Relaxed structures: R-3c AlF3(01-12) on R-3c TeO3(01-12)

1 cell of AlF3(01-12) on 1 of TeO3(01-12), with [2-1-10] along [2-1-10]; the film is strained by +3.7% and +1.8% in the plane and +0.1% along its normal. The learned potential PET-MAD placed the film on the substrate, for up to three pairs of terminations. DFT then relaxed up to 6 Å on each side of the interface, with the rest of the substrate held and the rest of the film rigid, and the same atoms of each slab alone.

The interface (12 Al, 36 F, 36 O and 12 Te atoms), relaxed in r2SCAN+rVV10:
96
Lattice="4.883 0 0 0 5.1811 0 0 0 56" pbc="T T F"
O 1.808 4.127 6.807
O 3.468 2.418 7.978
O 4.136 5.045 8.081
Te 2.454 4.055 8.482
Te 4.869 1.45 8.83
O 1.648 0.573 9.116
O 0.911 3.06 9.211
O 3.135 3.898 10.348
O 4.087 1.294 10.515
O 1.568 2.102 11.69
O 0.856 4.711 11.674
Te 2.444 3.747 12.184
Te 0.004 1.151 12.263
O 3.319 0.186 12.738
O 4.005 2.777 12.738
O 0.686 1.013 14.014
O 1.755 3.604 14.014
O 3.319 1.84 15.289
O 4.005 4.431 15.289
Te 0 0.869 15.788
Te 2.442 3.459 15.788
O 0.877 2.487 16.286
O 1.564 5.078 16.286
O 4.196 0.724 17.562
O 3.128 3.314 17.562
O 1.564 1.551 18.837
O 0.877 4.141 18.837
Te 0 0.579 19.336
Te 2.442 3.17 19.336
O 4.005 2.198 19.834
O 3.319 4.788 19.834
O 0.686 0.434 21.11
O 1.755 3.025 21.11
O 3.319 1.261 22.385
O 4.005 3.852 22.385
Te 4.881 0.289 22.911
Te 2.44 2.882 22.873
O 0.877 1.918 23.398
O 1.573 4.502 23.4
O 3.158 2.736 24.634
O 4.2 0.145 24.703
O 1.545 0.984 25.959
O 0.842 3.533 25.956
Te 2.436 2.596 26.372
Te 4.87 5.174 26.527
O 3.949 1.633 26.983
O 3.249 4.199 26.951
O 0.582 5.025 28.24
F 1.832 2.438 28.251
F 3.472 0.957 29.692
F 3.749 3.528 29.685
Al 4.865 4.972 29.957
Al 2.414 2.376 30.065
F 1.33 3.789 30.346
F 1.05 1.238 30.353
F 4.424 4.914 31.726
F 2.884 2.322 31.774
F 1.336 0.845 33.183
F 1.062 3.434 33.18
Al 2.418 2.272 33.504
Al 4.859 4.863 33.478
F 3.778 1.108 33.803
F 3.501 3.703 33.798
F 1.963 2.223 35.232
F 0.413 4.808 35.235
F 3.443 0.634 36.644
F 3.822 3.222 36.641
Al 2.408 2.112 36.963
Al 4.848 4.702 36.962
F 0.988 1.004 37.27
F 1.381 3.598 37.266
F 2.855 2.012 38.697
F 4.405 4.609 38.693
F 1.381 0.427 40.103
F 1.001 3.02 40.106
Al 2.406 1.906 40.424
Al 4.85 4.498 40.425
F 3.822 0.802 40.728
F 3.43 3.389 40.731
F 1.963 1.813 42.155
F 0.413 4.398 42.159
F 3.443 0.224 43.567
F 3.822 2.812 43.565
Al 2.408 1.702 43.854
Al 4.844 4.29 43.93
F 1.014 0.579 44.209
F 1.366 3.164 44.21
F 2.906 1.636 45.559
F 4.435 4.234 45.7
F 1.233 0.295 47.135
F 1.062 2.76 47.119
Al 2.409 1.614 47.222
Al 4.815 4.198 47.558
F 3.609 0.427 47.748
F 3.442 2.954 47.731
F 0.389 4.16 49.16

The strained slab of R-3c AlF3(01-12) alone (12 Al and 36 F atoms), relaxed in r2SCAN+rVV10:
48
Lattice="4.883 0 0 0 5.1811 0 0 0 34.56" pbc="T T F"
F 1.967 2.376 6.83
F 3.634 0.947 8.235
F 3.775 3.602 8.25
Al 2.416 2.346 8.428
Al 4.824 4.931 8.748
F 1.125 1.06 8.849
F 1.273 3.773 8.855
F 2.796 2.314 10.271
F 4.336 4.908 10.411
F 1.294 0.841 11.772
F 1.03 3.438 11.77
Al 2.388 2.268 12.042
Al 4.827 4.857 12.121
F 3.74 1.109 12.394
F 3.472 3.684 12.397
F 1.956 2.221 13.824
F 0.406 4.805 13.827
F 3.436 0.632 15.236
F 3.815 3.22 15.233
Al 2.402 2.11 15.555
Al 4.841 4.699 15.554
F 0.982 1.001 15.862
F 1.374 3.595 15.858
F 2.848 2.01 17.289
F 4.398 4.606 17.286
F 1.374 0.424 18.695
F 0.994 3.017 18.698
Al 2.399 1.904 19.016
Al 4.843 4.495 19.017
F 3.816 0.8 19.32
F 3.423 3.387 19.323
F 1.956 1.811 20.747
F 0.406 4.395 20.751
F 3.436 0.222 22.16
F 3.815 2.81 22.157
Al 2.401 1.7 22.446
Al 4.837 4.288 22.522
F 1.008 0.576 22.801
F 1.359 3.162 22.802
F 2.899 1.634 24.151
F 4.429 4.231 24.293
F 1.226 0.293 25.727
F 1.056 2.757 25.711
Al 2.403 1.612 25.814
Al 4.808 4.196 26.15
F 3.603 0.425 26.34
F 3.436 2.952 26.324
F 0.382 4.157 27.752
